Relaxed structures: P6/mmm FeSn(10-10) on R-3m SrCN2(11-20)

3 cells of FeSn(10-10) on 2 of SrCN2(11-20), with [1-21-3] along [1-100]; the film is strained by +1.2% and −4.1% in the plane and +1.6% along its normal. The learned potential PET-MAD placed the film on the substrate, for up to three pairs of terminations. DFT then relaxed up to 6 Å on each side of the interface, with the rest of the substrate held and the rest of the film rigid, and the same atoms of each slab alone.

The interface (20 C, 27 Fe, 40 N, 27 Sn and 20 Sr atoms), relaxed in r2SCAN+rVV10:
134
Lattice="-2.823 6.2362 0 -8.243 -6.2362 0 0 0 46.08" pbc="T T F"
N -9.294 -0.681 7.012
N -3.761 -0.681 7.012
C -8.281 0.012 6.982
C -2.748 0.012 6.982
N -7.267 0.703 6.99
N -1.734 0.703 6.99
Sr -9.628 -3.107 7.071
Sr -6.918 3.13 7.071
Sr -11.055 0.004 8.792
Sr -5.522 0.004 8.792
N -7.989 -3.626 8.905
C -6.874 -3.115 8.899
N -5.76 -2.602 8.882
N -5.279 2.61 8.905
C -4.164 3.121 8.899
N -3.05 3.634 8.882
C -8.297 -0.001 10.84
C -2.764 -0.001 10.84
N -7.174 0.503 10.839
N -1.641 0.503 10.839
Sr -9.652 -3.118 10.892
N -9.419 -0.502 10.851
N -3.886 -0.502 10.851
Sr -6.942 3.118 10.892
N -8.011 -3.626 12.844
C -6.888 -3.118 12.844
N -5.765 -2.61 12.844
Sr -5.533 0 12.844
Sr 0 0 12.844
N -5.301 2.61 12.844
C -4.178 3.118 12.844
N -3.055 3.626 12.844
Sr -4.122 -3.118 14.82
N -9.422 -0.508 14.82
N -3.889 -0.508 14.82
C -8.3 0 14.82
C -2.767 0 14.82
N -7.177 0.508 14.82
N -1.644 0.508 14.82
Sr -1.411 3.118 14.82
N -8.011 -3.626 16.796
C -6.888 -3.118 16.796
N -5.765 -2.61 16.796
Sr -5.533 0 16.796
Sr 0 0 16.796
N -5.301 2.61 16.796
C -4.178 3.118 16.796
N -3.055 3.626 16.796
Sr -4.122 -3.118 18.772
N -9.422 -0.508 18.772
N -3.889 -0.508 18.772
C -8.3 0 18.772
C -2.767 0 18.772
N -7.177 0.508 18.772
N -1.644 0.508 18.772
Sr -1.411 3.118 18.772
N -5.781 -2.608 20.678
Sr -5.527 0.01 20.727
N -5.275 2.629 20.687
Sr -2.83 6.23 20.735
N -8.024 -3.615 20.816
C -6.899 -3.109 20.75
C -4.148 3.112 20.776
N -3.016 3.6 20.855
N -7.253 0.548 22.642
Sr -4.134 -3.118 22.714
N -9.465 -0.526 22.725
N -3.825 -0.545 22.661
C -8.356 0.011 22.686
C -2.728 0.003 22.695
N -1.622 0.547 22.721
Sr -9.597 -3.11 22.769
N -6.46 -2.538 23.93
N -4.697 2.495 23.968
Sr -5.557 -0.013 24.526
Sr -2.847 6.215 24.669
C -6.878 -3.304 24.77
C -4.251 3.263 24.788
N -7.323 -4.1 25.629
N -3.788 4.063 25.635
Sn -4.147 -3.133 26.592
Sn -8.637 -1.059 26.614
Sn -2.473 1.023 26.617
Fe -6.223 -4.7 27.335
Fe -8.53 -3.683 27.295
Fe -2.579 3.646 27.294
Fe -4.887 4.665 27.338
Fe -4.428 -0.532 27.532
Fe -6.683 0.497 27.533
Sn -6.426 -2.101 28.241
Sn -4.687 2.066 28.24
Sn -2.844 6.218 28.248
Fe -7.379 -4.167 29.738
Sn -3.214 -1.06 29.733
Sn -7.897 1.026 29.733
Sn -1.434 3.099 29.66
Fe -3.732 4.132 29.738
Fe -5.556 -0.017 29.802
Sn -2.845 6.218 31.248
Sn -6.463 -2.101 31.256
Sn -4.647 2.065 31.256
Fe -8.519 -3.655 32.062
Fe -4.397 -0.537 32.062
Fe -6.712 0.502 32.062
Fe -9.027 1.541 32.062
Fe -2.591 3.62 32.062
Fe -4.906 4.66 32.062
Sn -8.773 -1.057 32.838
Sn -2.337 1.022 32.838
Sn -6.966 3.101 32.838
Sn -7.362 -4.175 34.389
Fe -3.24 -1.057 34.389
Sn -5.555 -0.017 34.389
Fe -7.87 1.022 34.389
Fe -1.433 3.101 34.389
Sn -3.748 4.14 34.389
Sn -8.773 -1.057 35.941
Sn -2.337 1.022 35.941
Sn -6.966 3.101 35.941
Fe -8.519 -3.655 36.716
Fe -4.397 -0.537 36.716
Fe -6.712 0.502 36.716
Fe -9.027 1.541 36.716
Fe -2.591 3.62 36.716
Fe -4.906 4.66 36.716
Sn -6.458 -2.096 37.492
Sn -4.652 2.061 37.492
Sn -2.845 6.219 37.492
Fe -7.362 -4.175 39.043
Sn -3.24 -1.057 39.043
Fe -5.555 -0.017 39.043
Sn -7.87 1.022 39.043
Sn -1.433 3.101 39.043
Fe -3.748 4.14 39.043

The strained slab of P6/mmm FeSn(10-10) alone (27 Fe and 27 Sn atoms), relaxed in r2SCAN+rVV10:
54
Lattice="-2.823 6.2362 0 -8.243 -6.2362 0 0 0 25.6" pbc="T T F"
Sn -8.762 -1.059 6.499
Sn -2.325 1.02 6.499
Sn -6.955 3.098 6.499
Fe -8.514 -3.658 7.431
Fe -4.38 -0.539 7.431
Fe -6.707 0.5 7.431
Fe -9.009 1.539 7.431
Fe -2.573 3.618 7.431
Fe -4.901 4.657 7.431
Sn -6.447 -2.098 8.06
Sn -4.64 2.059 8.06
Sn -2.833 6.216 8.06
Fe -7.35 -4.177 9.681
Sn -3.229 -1.059 9.722
Fe -5.543 -0.02 9.681
Sn -7.858 1.02 9.722
Sn -1.422 3.098 9.722
Fe -3.737 4.138 9.681
Sn -6.447 -2.098 11.156
Sn -4.64 2.059 11.156
Sn -2.833 6.216 11.156
Fe -8.508 -3.658 12.024
Fe -4.386 -0.539 12.024
Fe -6.701 0.5 12.024
Fe -9.016 1.539 12.024
Fe -2.579 3.618 12.024
Fe -4.894 4.657 12.024
Sn -8.762 -1.059 12.8
Sn -2.325 1.02 12.8
Sn -6.955 3.098 12.8
Sn -7.35 -4.177 14.351
Fe -3.229 -1.059 14.351
Sn -5.543 -0.02 14.351
Fe -7.858 1.02 14.351
Fe -1.422 3.098 14.351
Sn -3.737 4.138 14.351
Sn -8.762 -1.059 15.903
Sn -2.325 1.02 15.903
Sn -6.955 3.098 15.903
Fe -8.508 -3.658 16.678
Fe -4.386 -0.539 16.678
Fe -6.701 0.5 16.678
Fe -9.016 1.539 16.678
Fe -2.579 3.618 16.678
Fe -4.894 4.657 16.678
Sn -6.447 -2.098 17.454
Sn -4.64 2.059 17.454
Sn -2.833 6.216 17.454
Fe -7.35 -4.177 19.006
Sn -3.229 -1.059 19.006
Fe -5.543 -0.02 19.006
Sn -7.858 1.02 19.006
Sn -1.422 3.098 19.006
Fe -3.737 4.138 19.006

The strained slab of P6/mmm FeSn(10-10) alone (27 Fe and 27 Sn atoms), relaxed in r2SCAN+rVV10:
54
Lattice="-2.823 6.2362 0 -8.243 -6.2362 0 0 0 25.6" pbc="T T F"
Sn -8.04 -2.015 6.501
Sn -1.604 0.064 6.501
Sn -6.233 2.143 6.501
Fe -5.725 -3.054 6.856
Fe -10.355 -0.976 6.856
Fe -3.918 1.103 6.856
Sn -4.823 -0.975 7.972
Sn -9.453 1.104 7.972
Sn -3.016 3.182 7.972
Fe -6.895 -2.53 8.966
Fe -9.187 -1.499 8.965
Fe -2.751 0.58 8.965
Fe -5.088 1.628 8.966
Fe -7.38 2.658 8.965
Fe -3.281 5.785 8.966
Sn -8.944 -4.093 9.72
Sn -7.138 0.064 9.72
Sn -5.331 4.222 9.72
Sn -5.726 -3.054 11.254
Fe -8.04 -2.014 11.289
Sn -10.355 -0.975 11.254
Fe -1.604 0.064 11.289
Sn -3.919 1.104 11.254
Fe -6.234 2.143 11.289
Sn -8.944 -4.093 12.8
Sn -7.137 0.064 12.8
Sn -5.33 4.222 12.8
Fe -6.883 -2.534 13.576
Fe -9.198 -1.495 13.576
Fe -2.761 0.584 13.576
Fe -5.076 1.623 13.576
Fe -7.391 2.663 13.576
Fe -3.27 5.781 13.576
Sn -4.822 -0.975 14.351
Sn -9.452 1.104 14.351
Sn -3.016 3.182 14.351
Fe -5.726 -3.054 15.903
Sn -8.04 -2.014 15.903
Fe -10.355 -0.975 15.903
Sn -1.604 0.064 15.903
Fe -3.919 1.104 15.903
Sn -6.234 2.143 15.903
Sn -4.822 -0.975 17.454
Sn -9.452 1.104 17.454
Sn -3.016 3.182 17.454
Fe -6.883 -2.534 18.23
Fe -9.198 -1.495 18.23
Fe -2.761 0.584 18.23
Fe -5.076 1.623 18.23
Fe -7.391 2.663 18.23
Fe -3.27 5.781 18.23
Sn -8.944 -4.093 19.006
Sn -7.137 0.064 19.006
Sn -5.33 4.222 19.006
